Relaxed structures from a DFT study of these cases:
- bulk polar (Pca21) Hf0.5Zr0.5O2; ordered alloy, stress-free
- bulk rock-salt NbN; stress-free
- a shorted capacitor of polar (Pca21) Hf0.5Zr0.5O2 (001) between NbN(001) electrodes; 8 cation planes thick, ordered alloy, rock-salt NbN strained to fit the film, abrupt single-domain model

They can include metastable forms, forms that only their symmetry keeps from distorting, and reference structures, such as a clean host or a free molecule. Many lattices were held, and may come from another functional. Learned potentials proposed many of the starting structures, and made any amorphous part.

A periodic stack of film and electrode (16 Hf, 25 N, 25 Nb, 64 O and 16 Zr atoms), relaxed in r2SCAN+rVV10 with its third lattice vector free:
146
Lattice="5.2469 5.0351 0 -5.2438 5.0351 0 -0.9531 -3.0483 31.8836" pbc="T T T"
O 0.492 6.593 0.563
O 1.657 4.23 0.813
O 1.349 1.349 0.992
O 3.625 6.455 1.037
O -0.963 3.999 1.054
O -3.674 3.711 1.218
O -1.207 8.698 1.169
Hf 0.059 2.438 2.258
Zr 2.778 4.946 2.447
Hf 0.074 7.666 2.366
Zr -2.633 4.971 2.479
O -0.9 6.028 3.108
O 1.736 6.545 3.206
O -0.817 0.994 3.349
O 1.704 1.5 3.373
O 1.075 3.899 3.503
O -1.543 3.587 3.607
O 3.764 3.601 3.716
O -4.147 3.952 3.679
Hf -0.223 4.935 4.831
Zr -2.838 2.538 4.912
Hf -0.209 -0.102 5.004
Zr 2.375 2.573 4.955
O -1.945 5.935 5.673
O 3.284 5.939 5.743
O 0.632 6.573 5.706
O 0.675 1.513 5.832
O -1.228 3.587 6.163
O -3.874 3.896 6.208
O 1.337 3.957 6.152
O 3.992 3.58 6.251
Zr -2.524 4.962 7.442
Hf 0.079 2.602 7.477
Zr 2.708 4.932 7.485
Hf 0.11 7.609 7.468
O 1.843 1.598 8.234
O 1.833 6.617 8.246
O -0.801 0.945 8.279
O -0.784 5.973 8.255
O -1.486 3.601 8.732
O -4.12 3.953 8.75
O 1.12 3.957 8.728
O 3.768 3.59 8.77
Hf -0.236 -0.109 10.005
Zr -2.852 2.597 10.004
Zr 2.392 2.572 10.01
Hf -0.233 4.944 10.002
O -1.954 0.928 10.809
O 0.632 1.557 10.777
O -1.966 5.937 10.764
O 0.657 6.597 10.8
O -1.272 3.586 11.278
O 3.986 3.583 11.306
O -3.901 3.944 11.302
O 1.335 3.944 11.251
Hf 0.055 2.573 12.525
Zr 2.689 4.945 12.529
Zr -2.513 4.948 12.558
Hf 0.112 7.628 12.553
O 1.801 1.59 13.249
O -0.779 5.984 13.312
O 1.848 6.619 13.333
O -0.819 0.977 13.478
O 1.072 3.936 13.742
O -1.478 3.603 13.832
O 3.763 3.618 13.815
O -4.107 3.946 13.863
Zr 2.377 2.589 14.989
Hf -0.232 -0.173 15.13
Zr -2.8 2.579 15.099
Hf -0.224 4.949 15.121
O -2.006 5.919 15.72
O 0.678 6.656 15.836
O 0.742 1.421 16.019
O 1.446 4.094 16.126
O -1.805 0.988 16.156
O 3.99 3.455 16.328
O -1.215 3.561 16.407
O -3.82 3.948 16.404
Hf -0.642 2.065 17.588
Zr -2.986 5.605 17.57
Hf -4.832 2.666 17.67
Zr 2.673 4.391 17.668
O -0.275 -0.068 18.106
O -3.431 1.157 18.176
O 1.261 2.593 18.151
O -1.305 6.687 18.159
N -1.139 2.022 19.829
N 2.905 3.992 19.936
N 1.897 0.701 20.02
N -4.588 2.884 20.001
N -0.175 4.85 20.053
Nb -0.343 -0.007 20.204
Nb 0.995 2.748 20.249
Nb -1.998 3.983 20.194
Nb 1.555 5.882 20.224
Nb -1.29 6.864 20.223
Nb -1.005 1.921 22.137
Nb 1.748 1.04 22.187
Nb -4.59 2.675 22.227
Nb 3.032 4.155 22.187
N -0.071 -0.191 22.318
N -3.174 1.049 22.285
N -2.252 3.954 22.289
Nb -0.236 5.064 22.326
N -1.462 7.026 22.307
N 0.958 3.14 22.375
Nb -0.316 -0.062 24.434
N 1.797 0.932 24.407
N -1.229 2.046 24.369
Nb 0.75 2.77 24.418
N -4.408 2.907 24.404
N 2.931 3.888 24.398
Nb -1.242 6.805 24.354
Nb -3.046 0.957 24.475
Nb -2.2 4.161 24.477
N -0.062 4.923 24.473
N -3.483 0.984 26.529
N 3.891 2.046 26.509
Nb -2.264 -0.909 26.583
N -0.035 -0.096 26.567
Nb 2.173 0.817 26.589
Nb -1.281 1.718 26.593
Nb -4.663 2.835 26.576
N 0.883 2.912 26.591
N -2.289 3.767 26.59
Nb -0.302 4.924 26.661
Nb -0.454 -0.148 28.649
Nb -3.316 0.801 28.642
Nb -1.183 6.643 28.635
N 1.972 0.814 28.746
N -4.482 2.858 28.721
Nb 1.151 3.101 28.651
Nb -2.178 3.971 28.683
N -2.187 -1.204 28.806
N -1.312 1.819 28.861
N -0.125 4.733 28.9
O 1.065 2.591 30.643
O -0.032 -0.079 30.672
O -3.356 1.107 30.725
O -1.236 6.814 30.723
O -2.697 3.844 30.769
Zr -4.678 2.811 30.993
Hf 2.205 0.802 31.264
Hf -0.885 1.816 31.477
Zr 1.41 4.397 31.834
